Relaxed point defects in Cd3Zn2TeSe4 (Imm2)

Each is one defect in a periodic cell, named by the atoms that it adds and removes. Nearby atoms may have rearranged, and its site needn't be the most stable one. Unless it was free, the lattice is the bulk crystal's, which may come from another functional.

Ga in place of one Cd atom (Cd14GaSe20Te5Zn10, charge +1), loosely relaxed in r2SCAN+rVV10:
50
Lattice="-8.4308 0 -5.9294 -2.1077 10.7387 -2.9647 4.2154 0 -11.8589" pbc="T T T"
Ga -6.329 10.733 -20.641
Te -4.286 10.709 -19.081
Cd -4.246 8.225 -17.655
Zn -4.217 4.31 -17.594
Se -2.098 4.496 -16.316
Se -2.138 8.369 -16.071
Se -6.324 8.375 -16.05
Cd -6.29 10.73 -14.829
Cd -2.13 2.44 -14.682
Zn -2.134 6.348 -14.678
Zn -6.341 6.352 -14.668
Se -0.01 6.243 -13.354
Se -4.23 6.217 -13.347
Se -4.208 2.345 -13.075
Se -0.012 2.366 -13.11
Te -8.437 10.732 -13.069
Cd -0.038 0.001 -11.948
Zn -4.224 4.377 -11.697
Zn -0.014 4.386 -11.717
Cd -8.43 8.33 -11.671
Cd -4.218 8.275 -11.701
Cd 0.006 8.296 -11.705
Se -2.108 4.522 -10.381
Se 2.096 4.494 -10.384
Se -6.318 4.472 -10.334
Te 2.162 0.003 -10.199
Te -2.067 0.001 -10.063
Se -6.321 8.347 -10.1
Se -2.1 8.392 -10.129
Cd -6.311 2.392 -8.698
Cd 2.123 2.447 -8.728
Cd -2.093 2.464 -8.738
Zn -6.288 6.335 -8.714
Zn -2.103 6.373 -8.743
Se -8.422 6.139 -7.412
Se -4.182 6.272 -7.366
Se -0.009 6.257 -7.384
Se 0.016 2.369 -7.153
Se -4.195 2.387 -7.138
Se -8.427 2.15 -7.035
Cd -4.204 -0.001 -6.031
Cd -0.024 0.009 -5.964
Zn -4.18 4.404 -5.757
Zn 0.022 4.393 -5.769
Cd -4.208 8.355 -5.74
Se -2.076 4.553 -4.41
Te -2.147 0.027 -4.168
Se -2.106 8.572 -4.067
Cd -2.089 2.449 -2.787
Zn -2.106 6.411 -2.775

Ga in place of one Cd atom (Cd14GaSe20Te5Zn10, charge -1), loosely relaxed in r2SCAN+rVV10:
50
Lattice="-8.4308 0 -5.9294 -2.1077 10.7387 -2.9647 4.2154 0 -11.8589" pbc="T T T"
Zn -4.253 4.538 -17.613
Cd -4.25 8.375 -17.546
Se -2.115 4.528 -16.282
Se -6.39 8.366 -16.011
Se -2.129 8.38 -15.993
Te -2.169 0.059 -15.923
Cd -2.12 2.487 -14.589
Zn -6.353 6.353 -14.622
Zn -2.082 6.357 -14.636
Te 0.432 10.731 -13.402
Se -0.004 6.224 -13.277
Se -4.218 6.256 -13.309
Se -4.269 2.382 -13.064
Se -0.015 2.365 -13.02
Cd -4.161 0.01 -11.893
Cd 0.177 0.002 -11.791
Cd 0.023 8.48 -11.835
Zn -4.236 4.395 -11.691
Zn 0.008 4.386 -11.656
Cd -4.246 8.33 -11.661
Cd -8.559 8.289 -11.632
Se -6.354 4.522 -10.376
Se -2.128 4.481 -10.348
Se 2.095 4.507 -10.305
Se -2.067 8.386 -10.165
Te -6.281 0.009 -10.091
Te -2.027 0.004 -10.101
Se -6.369 8.412 -10.101
Cd 2.135 2.245 -8.877
Cd -2.074 10.732 -8.925
Zn -2.114 6.368 -8.764
Cd -2.149 2.414 -8.691
Cd -6.432 2.476 -8.697
Zn -6.356 6.384 -8.741
Se -4.232 6.219 -7.429
Se -0.035 6.237 -7.385
Se -8.449 6.35 -7.393
Se 0.045 2.323 -7.217
Se -4.272 2.33 -7.13
Se -8.488 2.521 -7.054
Te -4.168 10.692 -7.093
Ga -7.489 0.01 -6.699
Cd -4.257 0.003 -5.823
Zn -0.009 4.333 -5.813
Zn -4.238 4.367 -5.777
Cd -4.241 8.244 -5.726
Se -2.115 4.377 -4.465
Se -2.207 8.228 -4.095
Zn -2.145 6.21 -2.809
Cd -2.111 2.377 -2.727

Ga in place of one Cd atom (Cd29GaSe40Te10Zn20, atomic moments summing to 0.6 μB), relaxed in r2SCAN+rVV10:
100
Lattice="2.1077 -10.7387 8.8942 8.4308 0 -11.8589 6.3231 10.7387 8.8942" pbc="T T T"
Se 8.422 -2.353 -7.145
Se 8.43 2.359 -7.145
Cd 8.429 0.001 -5.94
Zn 8.424 -4.374 -5.761
Se 10.537 -4.445 -4.443
Se 10.542 4.501 -4.445
Te 6.316 -0.002 -4.144
Te 10.545 0.024 -4.148
Zn 10.541 -6.265 -2.785
Cd 6.316 -2.442 -2.782
Cd 10.535 -2.407 -2.776
Cd 6.325 2.443 -2.786
Cd 10.545 2.456 -2.778
Zn 10.54 6.338 -2.8
Se 8.431 -6.218 -1.46
Se 8.432 6.23 -1.47
Se 12.644 6.219 -1.465
Se 4.205 -2.371 -1.203
Se 8.422 -2.361 -1.195
Se 12.647 -2.36 -1.195
Se 4.215 2.372 -1.203
Se 8.43 2.363 -1.2
Se 12.652 2.362 -1.193
Cd 4.179 -0.001 -0.035
Cd 8.401 0.001 -0.009
Cd 12.649 -0.001 -0.001
Cd 8.447 -8.314 0.142
Cd 12.656 8.31 0.143
Zn 4.213 -4.389 0.174
Zn 8.433 -4.381 0.179
Zn 12.656 -4.382 0.175
Zn 8.431 4.383 0.168
Zn 12.658 4.381 0.182
Se 6.323 -4.508 1.502
Se 10.544 -4.501 1.497
Se 6.321 4.509 1.49
Se 10.541 4.503 1.497
Se 14.765 4.5 1.513
Se 6.341 -8.385 1.739
Te 1.975 0 1.667
Se 10.55 8.385 1.737
Te 6.273 0.005 1.779
Te 10.521 0 1.783
Te 14.754 0.001 1.81
Zn 6.333 -6.366 3.129
Zn 10.542 -6.354 3.122
Cd 2.083 -2.426 3.105
Cd 6.321 -2.441 3.137
Cd 10.539 -2.441 3.143
Cd 2.088 2.427 3.103
Cd 6.326 2.449 3.137
Cd 10.548 2.442 3.145
Zn 6.326 6.35 3.132
Zn 10.537 6.361 3.122
Cd 14.78 -2.444 3.172
Cd 14.791 2.445 3.177
Se 4.226 -6.242 4.473
Se 8.439 -6.238 4.456
Se 4.224 6.243 4.471
Se 8.432 6.243 4.465
Se 12.643 6.238 4.462
Se 8.428 -2.365 4.722
Se 12.647 -2.375 4.727
Se 4.192 -2.349 4.693
Se 4.194 2.352 4.69
Se 8.434 2.358 4.718
Se 12.654 2.375 4.728
Cd 4.221 0.001 5.908
Cd 8.458 -0.003 5.914
Cd 12.676 -0.001 5.891
Cd 4.19 -8.296 6.137
Zn 4.209 -4.365 6.085
Zn 8.436 -4.389 6.091
Zn 4.213 4.37 6.078
Zn 8.435 4.377 6.091
Zn 12.65 4.393 6.105
Cd 8.393 8.293 6.138
Se 6.32 -4.496 7.411
Se 6.32 4.451 7.409
Se 10.538 4.506 7.427
Te 14.876 -0.001 7.597
Te 6.339 -0.02 7.703
Te 10.581 0 7.707
Se 2.113 -8.314 7.77
Se 6.318 8.329 7.769
Zn 6.32 -6.339 9.05
Cd 6.32 -2.45 9.074
Cd 10.531 -2.445 9.067
Cd 6.328 2.413 9.078
Cd 10.536 2.443 9.071
Zn 6.321 6.278 9.065
Se 4.224 -6.217 10.392
Se 8.432 6.218 10.397
Se 8.429 -2.363 10.658
Se 8.436 2.36 10.663
Cd 12.63 -0.001 11.849
Cd 8.426 -0.003 11.855
Zn 8.444 4.381 12.042
Te 10.529 -0.002 13.666
Ga 8.425 0.008 17.644

Ga in place of one Cd atom (Cd14GaSe20Te5Zn10, charge +1), loosely relaxed in HSE06:
50
Lattice="-8.4308 0 -5.9294 -2.1077 10.7387 -2.9647 4.2154 0 -11.8589" pbc="T T T"
Ga -6.328 10.733 -20.651
Te -4.265 10.701 -19.075
Zn -4.221 4.31 -17.594
Cd -4.248 8.237 -17.647
Se -2.096 4.481 -16.311
Se -6.325 8.393 -16.055
Se -2.142 8.382 -16.077
Cd -6.293 10.731 -14.82
Cd -2.127 2.425 -14.682
Zn -6.338 6.362 -14.667
Zn -2.148 6.351 -14.681
Se -4.234 6.23 -13.33
Se -0.024 6.261 -13.35
Se -4.205 2.328 -13.087
Se -0.012 2.356 -13.119
Te -8.438 10.73 -13.084
Te -4.176 10.737 -13.041
Cd -0.048 0.002 -11.944
Zn -4.211 4.364 -11.701
Zn -0.019 4.385 -11.725
Cd -4.223 8.295 -11.698
Cd 0.002 8.307 -11.694
Cd -8.428 8.352 -11.671
Se -2.104 4.51 -10.368
Se 2.089 4.482 -10.374
Se -6.305 4.454 -10.326
Te 2.138 -0.001 -10.19
Se -6.321 8.355 -10.102
Se -2.104 8.406 -10.135
Cd -6.3 2.371 -8.706
Cd -2.092 2.448 -8.741
Cd 2.122 2.435 -8.725
Zn -6.289 6.331 -8.712
Zn -2.09 6.381 -8.74
Se -8.425 6.158 -7.404
Se -4.175 6.291 -7.361
Se 0 6.275 -7.369
Se 0.016 2.362 -7.159
Se -8.423 2.151 -7.052
Se -4.19 2.379 -7.144
Cd -4.205 0 -6.025
Cd -0.026 0.011 -5.956
Zn -4.173 4.405 -5.76
Zn 0.04 4.392 -5.768
Cd -4.216 8.375 -5.739
Se -2.068 4.532 -4.405
Te -2.156 0.025 -4.185
Se -2.107 8.569 -4.076
Cd -2.092 2.432 -2.793
Zn -2.116 6.4 -2.771

Ga in place of one Cd atom (Cd14GaSe20Te5Zn10, atomic moments summing to 0.7 μB), relaxed in HSE06:
50
Lattice="-8.4308 0 -5.9294 -2.1077 10.7387 -2.9647 4.2154 0 -11.8589" pbc="T T T"
Zn -4.208 4.454 -17.619
Cd -4.239 8.354 -17.629
Se -2.092 4.497 -16.287
Te -2.237 0.01 -16.112
Se -2.124 8.386 -16.053
Se -6.329 8.39 -16.031
Cd -2.07 10.733 -14.843
Cd -2.115 2.413 -14.673
Zn -6.333 6.355 -14.656
Zn -2.114 6.358 -14.664
Se -4.218 6.247 -13.323
Se -0.008 6.236 -13.317
Se -4.209 2.343 -13.076
Se -0.002 2.339 -13.094
Te 0.124 10.725 -13.145
Te -8.446 10.737 -13.046
Cd -4.209 0 -11.847
Zn -4.208 4.38 -11.703
Zn -0.005 4.366 -11.705
Cd -8.469 8.321 -11.655
Cd -4.225 8.316 -11.687
Cd 0.01 8.321 -11.7
Se -6.311 4.489 -10.356
Se -2.104 4.49 -10.356
Se 2.105 4.492 -10.357
Te -2.071 0 -10.093
Se -6.33 8.388 -10.113
Se -2.102 8.392 -10.126
Cd 2.129 2.399 -8.75
Cd -6.332 2.425 -8.71
Cd -2.102 2.423 -8.723
Zn -6.321 6.359 -8.733
Zn -2.103 6.366 -8.735
Se -4.208 6.25 -7.393
Se -8.429 6.287 -7.397
Se -0.003 6.259 -7.382
Se -4.209 2.35 -7.15
Se 0.023 2.348 -7.166
Se -8.415 2.421 -7.096
Te -4.24 10.721 -7.114
Cd -4.246 0.002 -5.937
Cd -0.02 0.004 -5.939
Zn -4.2 4.38 -5.773
Zn 0.022 4.379 -5.777
Cd -4.202 8.304 -5.734
Se -2.091 4.435 -4.436
Se -2.123 8.32 -4.122
Cd -2.071 2.398 -2.766
Zn -2.118 6.278 -2.798
Ga -0.003 0.003 -0.143

Ga in place of one Cd atom (Cd14GaSe20Te5Zn10, charge -1), relaxed in HSE06:
50
Lattice="-8.4308 0 -5.9294 -2.1077 10.7387 -2.9647 4.2154 0 -11.8589" pbc="T T T"
Zn -4.242 4.527 -17.613
Cd -4.256 8.38 -17.547
Se -2.105 4.518 -16.272
Se -6.392 8.382 -16.021
Se -2.134 8.393 -15.999
Te -2.185 0.05 -15.921
Cd -2.12 2.473 -14.594
Zn -6.35 6.357 -14.634
Zn -2.09 6.365 -14.635
Te 0.451 10.729 -13.404
Se -0.009 6.242 -13.275
Se -4.227 6.273 -13.303
Se -4.268 2.373 -13.074
Se -0.014 2.361 -13.024
Cd -4.165 0.013 -11.886
Cd 0.178 0.004 -11.783
Cd 0.017 8.495 -11.833
Zn -4.236 4.394 -11.697
Zn 0.006 4.391 -11.657
Cd -4.254 8.345 -11.658
Cd -8.551 8.302 -11.637
Se -6.348 4.508 -10.362
Se -2.133 4.47 -10.338
Se 2.1 4.489 -10.304
Se -2.071 8.4 -10.171
Te -6.286 0.004 -10.09
Te -2.034 0.002 -10.11
Se -6.373 8.421 -10.099
Cd 2.132 2.23 -8.877
Cd -2.073 10.733 -8.918
Zn -2.108 6.377 -8.761
Cd -2.152 2.398 -8.69
Cd -6.427 2.457 -8.701
Zn -6.358 6.385 -8.734
Se -4.229 6.234 -7.421
Se -0.028 6.249 -7.378
Se -8.452 6.354 -7.385
Se 0.042 2.317 -7.217
Se -4.272 2.319 -7.134
Se -8.484 2.52 -7.073
Te -4.171 10.692 -7.101
Ga -7.485 0.004 -6.708
Cd -4.255 0.004 -5.809
Zn 0.001 4.336 -5.805
Zn -4.225 4.365 -5.782
Cd -4.251 8.259 -5.721
Se -2.111 4.367 -4.457
Se -2.203 8.219 -4.116
Zn -2.146 6.213 -2.807
Cd -2.115 2.366 -2.73

Cl in place of one Te atom (Cd15ClSe20Te4Zn10, charge -1), relaxed in r2SCAN+rVV10:
50
Lattice="-8.4308 0 -5.9294 -2.1077 10.7387 -2.9647 4.2154 0 -11.8589" pbc="T T T"
Te -4.32 10.726 -19.007
Zn -4.239 4.354 -17.687
Cd -4.24 8.269 -17.595
Se -2.157 4.479 -16.31
Se -6.383 8.395 -16.071
Se -2.094 8.373 -16.078
Zn -6.351 6.371 -14.747
Zn -2.105 6.371 -14.734
Cd -2.13 2.432 -14.621
Se -4.229 6.318 -13.362
Se -0.014 6.282 -13.359
Te -8.048 10.732 -13.272
Se -4.283 2.358 -13.11
Se 0.013 2.371 -13.101
Cd -3.438 0.002 -11.83
Cd -0.779 0.002 -11.817
Cd 3.987 0.006 -11.804
Zn -4.259 4.387 -11.8
Zn 0.021 4.389 -11.783
Cd -8.451 8.412 -11.775
Cd -0.008 8.41 -11.762
Cd -4.232 8.166 -11.507
Se -2.116 4.431 -10.421
Se 2.101 4.478 -10.404
Te 1.673 0.014 -10.258
Se -6.302 4.477 -10.346
Se -6.41 8.342 -10.071
Se -2.054 8.321 -10.064
Cd -6.327 10.726 -8.886
Cd -1.965 10.737 -8.913
Cl -2.048 0.001 -8.792
Cd -6.329 2.304 -8.802
Cd 2.084 2.367 -8.791
Zn -2.075 6.276 -8.763
Zn -6.345 6.316 -8.72
Cd -2.121 2.585 -8.556
Se -8.463 6.221 -7.43
Se -4.202 6.225 -7.429
Se 0.011 6.245 -7.4
Se -8.423 2.316 -7.186
Se -4.288 2.37 -7.106
Se 0.046 2.41 -7.092
Zn -4.273 4.405 -5.769
Cd -4.225 8.3 -5.781
Zn 0.031 4.432 -5.741
Se -2.124 4.52 -4.47
Te -2.028 0.004 -4.199
Se -2.101 8.42 -4.211
Zn -2.134 6.382 -2.853
Cd -2.127 2.449 -2.813

Cl in place of one Te atom (Cd15ClSe20Te4Zn10, atomic moments summing to 0.5 μB), relaxed in r2SCAN+rVV10:
50
Lattice="-8.4308 0 -5.9294 -2.1077 10.7387 -2.9647 4.2154 0 -11.8589" pbc="T T T"
Te -4.337 10.732 -18.981
Zn -4.233 4.372 -17.666
Cd -4.242 8.248 -17.646
Se -2.132 4.524 -16.324
Se -6.333 8.377 -16.041
Se -2.149 8.37 -16.045
Cd -2.123 2.472 -14.686
Zn -6.342 6.35 -14.683
Zn -2.115 6.361 -14.674
Se -4.224 6.303 -13.32
Se -0.01 6.268 -13.327
Te -8.063 10.734 -13.206
Se -4.226 2.371 -13.094
Se -0.039 2.38 -13.075
Cd -3.602 0.008 -11.93
Cd -0.617 0.005 -11.931
Cd 4.017 -0.001 -11.826
Cd -8.453 8.378 -11.75
Zn -4.229 4.392 -11.735
Zn 0.005 4.397 -11.718
Cd 0.013 8.4 -11.737
Cd -4.226 8.212 -11.517
Se -2.113 4.448 -10.367
Se -6.315 4.484 -10.362
Se 2.109 4.483 -10.372
Te 1.727 0.005 -10.243
Se -6.387 8.383 -10.078
Se -2.063 8.362 -10.075
Cl -2.116 0.003 -9.392
Cd -6.339 2.345 -8.783
Cd 2.108 2.358 -8.773
Cd -6.357 10.737 -8.847
Cd -1.944 10.728 -8.846
Zn -6.336 6.338 -8.736
Zn -2.104 6.318 -8.73
Cd -2.114 2.54 -8.556
Se -8.459 6.208 -7.446
Se -4.223 6.241 -7.405
Se -0.004 6.23 -7.389
Se -8.425 2.329 -7.16
Se -4.273 2.35 -7.115
Se 0.041 2.35 -7.107
Zn -4.233 4.396 -5.77
Zn -0.002 4.388 -5.747
Cd -4.242 8.317 -5.75
Se -2.126 4.488 -4.439
Te -2.041 0.001 -4.181
Se -2.11 8.404 -4.2
Cd -2.132 2.424 -2.775
Zn -2.142 6.366 -2.845

Cl in place of one Te atom (Cd30ClSe40Te9Zn20, charge +1), loosely relaxed in r2SCAN+rVV10:
100
Lattice="2.1077 -10.7387 8.8942 8.4308 0 -11.8589 6.3231 10.7387 8.8942" pbc="T T T"
Se 8.427 -2.357 -7.135
Se 8.432 2.39 -7.146
Cd 8.405 0.017 -5.967
Zn 8.431 -4.372 -5.755
Se 10.537 4.531 -4.453
Se 10.546 -4.513 -4.444
Te 6.306 0.002 -4.152
Te 10.522 0.01 -4.17
Zn 10.539 -6.353 -2.799
Cd 6.344 -2.425 -2.771
Cd 10.535 -2.441 -2.836
Cd 6.349 2.43 -2.776
Cd 10.54 2.462 -2.837
Zn 10.528 6.378 -2.82
Se 8.418 -6.24 -1.489
Se 12.638 6.233 -1.488
Se 8.427 6.251 -1.484
Se 4.237 -2.359 -1.194
Se 12.597 -2.351 -1.178
Se 8.473 -2.349 -1.182
Se 4.239 2.368 -1.2
Se 8.477 2.356 -1.185
Se 12.6 2.355 -1.178
Cd 0.043 -0.007 -0.014
Cd 4.304 0.005 0.002
Cd 8.454 0.003 -0.034
Cd 12.623 0.001 -0.032
Zn 8.422 4.404 0.149
Cd 8.424 -8.291 0.176
Zn 4.214 -4.391 0.163
Zn 8.412 -4.399 0.153
Zn 12.659 -4.398 0.163
Zn 12.666 4.397 0.167
Cd 12.642 8.288 0.176
Se 6.324 -4.527 1.491
Se 10.531 -4.48 1.474
Se 6.325 4.52 1.474
Se 10.541 4.489 1.482
Se 14.762 4.525 1.491
Se 6.325 -8.39 1.77
Te 2.158 0.002 1.775
Te 6.427 0 1.805
Cl 10.538 0.002 1.769
Te 14.653 0.004 1.807
Se 10.536 8.354 1.765
Zn 6.337 -6.373 3.138
Zn 10.531 -6.338 3.123
Cd 6.289 -2.469 3.13
Cd 14.795 -2.465 3.138
Cd 2.095 -2.442 3.131
Cd 2.105 2.447 3.124
Cd 6.298 2.474 3.128
Cd 14.795 2.472 3.137
Zn 10.547 6.342 3.144
Zn 6.332 6.354 3.126
Cd 10.537 -2.477 3.158
Cd 10.54 2.483 3.162
Se 4.232 -6.241 4.464
Se 8.443 -6.235 4.473
Se 4.222 6.225 4.451
Se 8.435 6.221 4.463
Se 12.655 6.243 4.475
Se 4.204 -2.371 4.723
Se 8.426 -2.327 4.691
Se 12.65 -2.322 4.69
Se 8.429 2.329 4.695
Se 12.652 2.333 4.693
Se 4.209 2.367 4.72
Cd 4.211 -0.002 5.894
Cd 8.427 0 5.955
Cd 12.664 0.004 5.957
Cd 4.241 -8.309 6.104
Zn 4.228 -4.393 6.096
Zn 8.429 -4.365 6.079
Zn 4.223 4.381 6.094
Zn 8.439 4.365 6.09
Zn 12.624 4.372 6.08
Cd 8.456 8.293 6.106
Se 6.329 -4.47 7.424
Se 6.327 4.474 7.424
Se 10.534 4.489 7.423
Se 2.13 -8.378 7.694
Te 6.299 0.004 7.724
Te 10.544 -0.002 7.738
Te 14.794 -0.001 7.719
Se 6.345 8.361 7.694
Zn 6.321 -6.336 9.039
Cd 6.297 -2.426 9.099
Cd 10.525 -2.448 9.093
Cd 6.304 2.433 9.102
Cd 10.528 2.446 9.097
Zn 6.33 6.331 9.055
Se 4.22 -6.223 10.376
Se 8.436 6.228 10.385
Se 8.409 -2.356 10.67
Se 8.413 2.362 10.676
Cd 8.346 0.002 11.871
Cd 12.609 -0.019 11.852
Zn 8.449 4.388 12.033
Te 10.492 -0.01 13.639

Cl in place of one Te atom (Cd15ClSe20Te4Zn10, atomic moments summing to 0.5 μB), relaxed in HSE06:
50
Lattice="-8.4308 0 -5.9294 -2.1077 10.7387 -2.9647 4.2154 0 -11.8589" pbc="T T T"
Te -4.328 10.725 -18.987
Zn -4.226 4.367 -17.667
Cd -4.247 8.265 -17.647
Se -2.128 4.516 -16.312
Se -2.157 8.37 -16.059
Se -6.333 8.381 -16.049
Cd 1.913 10.736 -14.79
Cd -2.122 2.454 -14.694
Zn -6.346 6.347 -14.686
Zn -2.12 6.364 -14.668
Se -4.233 6.314 -13.312
Se -0.009 6.284 -13.327
Te -8.092 10.725 -13.214
Se -4.217 2.373 -13.107
Se -0.045 2.387 -13.083
Cd -3.639 0.009 -11.944
Cd -0.596 0.004 -11.948
Zn -4.23 4.391 -11.733
Zn 0.005 4.407 -11.716
Cd -8.453 8.39 -11.74
Cd 0.005 8.408 -11.731
Cd -4.229 8.222 -11.503
Se -2.115 4.431 -10.359
Se 2.114 4.465 -10.367
Se -6.31 4.467 -10.346
Te 1.737 0.004 -10.242
Se -6.389 8.386 -10.069
Se -2.062 8.373 -10.072
Cl -2.119 0 -9.419
Cd -6.332 2.332 -8.779
Cd 2.107 2.348 -8.773
Cd -6.362 10.737 -8.836
Cd -1.951 10.729 -8.84
Zn -6.337 6.331 -8.728
Zn -2.097 6.321 -8.73
Cd -2.112 2.527 -8.546
Se -8.459 6.222 -7.434
Se -4.216 6.262 -7.401
Se -0.002 6.253 -7.381
Se -8.425 2.321 -7.17
Te -4.163 10.736 -7.16
Se -4.27 2.347 -7.106
Se 0.049 2.346 -7.106
Zn -4.225 4.405 -5.772
Zn 0.022 4.395 -5.753
Cd -4.246 8.334 -5.751
Se -2.114 4.47 -4.44
Se -2.116 8.407 -4.206
Cd -2.131 2.405 -2.779
Zn -2.14 6.36 -2.847

Cl in place of one Te atom (Cd15ClSe20Te4Zn10, charge -1), relaxed in HSE06:
50
Lattice="-8.4308 0 -5.9294 -2.1077 10.7387 -2.9647 4.2154 0 -11.8589" pbc="T T T"
Te -4.315 10.721 -19.015
Zn -4.227 4.354 -17.674
Cd -4.243 8.292 -17.599
Se -2.14 4.467 -16.3
Se -6.377 8.398 -16.08
Se -2.102 8.37 -16.094
Zn -6.351 6.371 -14.748
Zn -2.115 6.372 -14.734
Cd -2.127 2.413 -14.634
Se -4.236 6.324 -13.354
Se -0.019 6.289 -13.363
Te -8.075 10.723 -13.28
Se -4.271 2.359 -13.125
Se 0.005 2.38 -13.113
Cd -3.467 0.004 -11.835
Cd -0.765 0.001 -11.835
Cd 3.995 0.004 -11.803
Zn -4.254 4.382 -11.799
Zn 0.012 4.395 -11.779
Cd -8.45 8.423 -11.768
Cd -0.01 8.41 -11.761
Cl -4.174 10.737 -11.773
Cd -4.239 8.167 -11.497
Se -2.118 4.427 -10.405
Se 2.1 4.466 -10.402
Te 1.684 0.012 -10.262
Se -6.298 4.464 -10.341
Se -6.413 8.346 -10.063
Se -2.054 8.325 -10.068
Cd -6.335 10.73 -8.881
Cd -1.967 10.735 -8.912
Cd -6.325 2.294 -8.8
Cd 2.088 2.359 -8.796
Zn -6.352 6.312 -8.712
Zn -2.07 6.283 -8.748
Cd -2.121 2.578 -8.547
Se -8.465 6.232 -7.411
Se -4.206 6.242 -7.423
Se 0.018 6.261 -7.391
Se -8.424 2.316 -7.19
Se -4.29 2.377 -7.101
Se 0.052 2.401 -7.1
Zn -4.251 4.417 -5.763
Cd -4.226 8.317 -5.782
Zn 0.044 4.429 -5.746
Se -2.108 4.505 -4.458
Te -2.036 0 -4.218
Se -2.104 8.424 -4.216
Cd -2.125 2.432 -2.819
Zn -2.133 6.379 -2.848

Mn in place of one Cd atom (Cd14MnSe20Te5Zn10, charge +3, atomic moments summing to 2.4 μB), loosely relaxed in r2SCAN+rVV10:
50
Lattice="-8.4308 0 -5.9294 -2.1077 10.7387 -2.9647 4.2154 0 -11.8589" pbc="T T T"
Te -4.367 10.714 -19.098
Zn -4.246 4.407 -17.561
Cd -4.221 8.226 -17.645
Se -2.115 4.512 -16.313
Se -2.12 8.387 -16.065
Se -6.302 8.387 -16.041
Cd -6.296 10.732 -14.862
Cd -2.16 2.468 -14.683
Zn -6.343 6.348 -14.655
Zn -2.15 6.356 -14.672
Se -0.018 6.231 -13.377
Se -4.239 6.218 -13.344
Se -4.233 2.338 -13.067
Se -0.046 2.356 -13.112
Te -8.451 10.728 -13.019
Cd -0.041 0.008 -11.955
Zn -4.239 4.383 -11.69
Zn -0.057 4.396 -11.722
Cd -4.186 8.248 -11.681
Cd 0.061 8.258 -11.725
Cd -8.374 8.275 -11.639
Se -2.13 4.533 -10.383
Se 2.052 4.522 -10.395
Se -6.327 4.472 -10.327
Te 2.255 0.013 -10.222
Se -6.276 8.343 -10.069
Se -2.038 8.399 -10.148
Te -2.072 0.005 -10.026
Cd -6.305 10.737 -8.989
Cd -6.35 2.433 -8.656
Cd -2.122 2.506 -8.728
Cd 2.122 2.487 -8.748
Zn -6.275 6.324 -8.688
Zn -2.076 6.374 -8.739
Se -8.418 6.168 -7.415
Se -0.001 6.241 -7.375
Se -4.155 6.26 -7.375
Se 0.017 2.369 -7.178
Se -4.213 2.375 -7.126
Se -8.471 2.243 -6.981
Cd -0.017 0.016 -6.039
Zn -4.209 4.403 -5.751
Zn 0.018 4.38 -5.75
Cd -4.184 8.301 -5.714
Se -2.087 4.506 -4.432
Te -2.094 0.004 -4.143
Se -2.07 8.485 -4.038
Mn -2.102 10.731 -3.092
Cd -2.128 2.46 -2.777
Zn -2.102 6.314 -2.773

Mn in place of one Cd atom (Cd14MnSe20Te5Zn10, charge +1, atomic moments summing to 3.8 μB), loosely relaxed in r2SCAN+rVV10:
50
Lattice="-8.4308 0 -5.9294 -2.1077 10.7387 -2.9647 4.2154 0 -11.8589" pbc="T T T"
Te -4.389 10.722 -19.011
Zn -4.232 4.374 -17.627
Cd -4.225 8.241 -17.604
Se -2.117 4.505 -16.31
Se -2.098 8.376 -16.052
Se -6.313 8.386 -16.009
Cd -2.137 2.464 -14.652
Zn -6.334 6.348 -14.66
Zn -2.121 6.35 -14.664
Se -4.222 6.222 -13.339
Se -0.002 6.235 -13.341
Se -0.001 2.363 -13.109
Se -4.21 2.348 -13.04
Te -8.442 10.731 -13.047
Cd 0.087 0.011 -11.938
Cd -4.159 -0.001 -11.822
Zn -4.22 4.389 -11.686
Zn -0.011 4.383 -11.706
Cd -8.436 8.282 -11.687
Cd -4.209 8.277 -11.692
Cd 0.025 8.278 -11.676
Se -6.324 4.498 -10.355
Se -2.107 4.505 -10.373
Se 2.096 4.499 -10.375
Te -1.975 -0.001 -10.069
Te 2.28 0.007 -10.124
Se -6.323 8.359 -10.109
Se -2.093 8.391 -10.122
Cd -6.414 10.731 -8.979
Cd -2.162 10.737 -8.902
Zn -2.099 6.364 -8.75
Cd -6.337 2.438 -8.716
Cd -2.102 2.458 -8.716
Cd 2.118 2.467 -8.697
Zn -6.299 6.344 -8.72
Se -8.429 6.207 -7.419
Se -4.188 6.244 -7.397
Se -0.007 6.233 -7.405
Se -8.444 2.285 -7.096
Se -4.22 2.367 -7.142
Se 0.009 2.352 -7.137
Zn -4.217 4.393 -5.768
Zn 0.013 4.388 -5.774
Cd -4.182 8.298 -5.753
Se -2.099 4.518 -4.453
Te -2.225 0.006 -4.158
Se -2.096 8.45 -4.12
Cd -2.09 2.463 -2.812
Zn -2.114 6.353 -2.811
Mn 0.001 0.002 -0.116

Mn in place of one Cd atom (Cd14MnSe20Te5Zn10, charge -1, atomic moments summing to 3.9 μB), loosely relaxed in r2SCAN+rVV10:
50
Lattice="-8.4308 0 -5.9294 -2.1077 10.7387 -2.9647 4.2154 0 -11.8589" pbc="T T T"
Te -4.233 10.612 -18.87
Zn -4.206 4.426 -17.622
Mn -4.225 8.224 -17.567
Se -2.095 4.486 -16.294
Se -2.188 8.34 -16.092
Se -6.246 8.351 -16.08
Cd -6.345 10.728 -14.885
Cd -2.148 10.721 -14.915
Cd -2.107 2.389 -14.694
Zn -2.111 6.349 -14.67
Zn -6.331 6.355 -14.667
Se -4.219 6.247 -13.339
Se 0.003 6.259 -13.342
Se -4.212 2.367 -13.089
Se -0.002 2.377 -13.089
Te -8.424 10.736 -13.044
Zn -4.214 4.391 -11.716
Zn -0.007 4.398 -11.717
Cd -8.438 8.3 -11.668
Cd -4.198 8.312 -11.684
Cd 0.04 8.336 -11.696
Se -6.323 4.499 -10.378
Se -2.107 4.498 -10.373
Se 2.102 4.511 -10.379
Te -2.123 0.004 -10.099
Te 2.075 0.012 -10.138
Se -6.312 8.374 -10.101
Se -2.074 8.384 -10.111
Cd -6.303 2.444 -8.721
Cd -2.107 2.433 -8.718
Cd 2.112 2.438 -8.744
Zn -6.329 6.349 -8.739
Zn -2.113 6.359 -8.748
Se -0.005 6.247 -7.411
Se -8.42 6.304 -7.362
Se -4.21 6.253 -7.405
Se -8.404 2.393 -7.119
Se -4.21 2.376 -7.115
Se 0.011 2.369 -7.144
Cd 0 0.008 -5.951
Cd -8.385 0.024 -5.931
Cd -4.296 0.004 -5.935
Zn -4.207 4.411 -5.765
Zn 0.001 4.392 -5.777
Cd -4.234 8.324 -5.754
Se -2.091 4.511 -4.43
Te -2.13 0.018 -4.17
Se -2.126 8.392 -4.168
Cd -2.081 2.44 -2.777
Zn -2.088 6.371 -2.799
